Relaxed point defects in Ni7PdSi8 (P-1)

Each is one defect in a periodic cell, named by the atoms that it adds and removes. Nearby atoms may have rearranged, and its site needn't be the most stable one. Unless it was free, the lattice is the bulk crystal's, which may come from another functional.

B in place of one Si atom (BNi28Pd4Si31), relaxed in r2SCAN:
64
Lattice="-4.1295 3.8364 6.7276 4.1574 -3.8354 6.72 7.0191 7.6162 -0.0012" pbc="T T T"
Si 3.718 4.813 0.837
Si 0.265 0.92 0.884
Ni 0.937 2.702 2.327
Si 3.205 2.81 2.49
Ni 2.151 4.967 2.473
Ni 4.43 6.425 2.547
Ni 5.704 8.795 2.54
Si 6.712 6.678 2.572
Si 0.664 4.166 4.15
Si 3.792 4.749 4.122
Ni 1.321 -1.175 4.158
Si 4.788 0.383 4.206
Si 0.319 1.05 4.169
Ni 2.563 1.22 4.166
Ni 4.825 2.641 4.171
Si 8.299 4.157 4.188
Ni 6.094 4.986 4.168
Si 4.13 8.058 4.154
Si 2.766 -0.41 5.808
Ni 0.95 2.625 5.844
Si 3.256 2.839 5.836
Si 2.146 7.204 5.819
Ni 5.74 8.807 5.843
Ni 6.339 1.165 5.904
Ni 8.593 2.599 5.86
Si 6.362 3.428 5.882
Si -1.261 3.458 5.884
Ni 2.2 4.929 5.864
Ni 9.842 4.933 5.864
Pd 4.49 6.399 5.876
Si 6.842 6.614 5.875
Pd 5.088 -1.137 6.088
Ni 1.32 -1.188 7.596
Si 0.232 1.013 7.566
Pd 2.584 1.191 7.553
Ni 4.858 2.558 7.576
Ni -2.794 2.692 7.582
Si 0.681 4.164 7.568
Si 8.313 4.157 7.568
Si 3.814 4.713 7.603
Ni -1.535 5.007 7.591
Ni 6.094 4.98 7.584
Ni 0.698 6.437 7.595
Si 4.286 8.034 7.632
Pd 1.933 8.847 7.567
B 4.957 0.513 7.657
Si 6.376 3.414 9.246
Si 6.742 6.617 9.248
Si 2.909 -0.402 9.282
Ni 0.951 2.62 9.285
Si 3.233 2.834 9.295
Si -1.239 3.453 9.259
Ni 2.217 4.943 9.267
Ni 4.488 6.388 9.253
Si 2.282 7.189 9.292
Ni 5.739 8.792 9.291
Ni 1.342 -1.146 10.913
Si 0.339 1 10.928
Ni 2.602 1.199 10.942
Ni 4.834 2.621 10.902
Ni 6.077 5.018 10.926
Si 3.812 4.81 10.955
Si 3.321 2.807 12.626
Si 6.764 6.675 12.561
